Relaxed crystal structures

In2Te3 (Cc), relaxed in r2SCAN:
{"group": "Cc", "cell": {"a": 7.688, "b": 13.377, "c": 7.664, "beta": 109.02}, "sites": [["In", "4a", 0.0286, 0.4138, 0.004], ["In", "4a", 0, 0.7522, 0], ["Te", "4a", 0.3518, 0.0781, 0.1137], ["Te", "4a", 0.4039, 0.4213, 0.1507], ["Te", "4a", 0.391, 0.7329, 0.1089]]}

In4Si3O8 (C2), relaxed in r2SCAN:
{"group": "C2", "cell": {"a": 13.683, "b": 4.732, "c": 11.196, "beta": 135.25}, "sites": [["In", "4c", 0.3339, 0.8158, 0.3843], ["In", "4c", 0.5674, 0.34, 0.3561], ["Si", "2a", 0, 0.018, 0], ["Si", "4c", 0.2309, 0.3684, 0.0663], ["O", "4c", 0.0898, 0.2253, -0.0105], ["O", "4c", 0.1028, 0.8394, 0.1746], ["O", "4c", 0.1832, 0.6316, 0.9386], ["O", "4c", 0.344, 0.4705, 0.26]]}
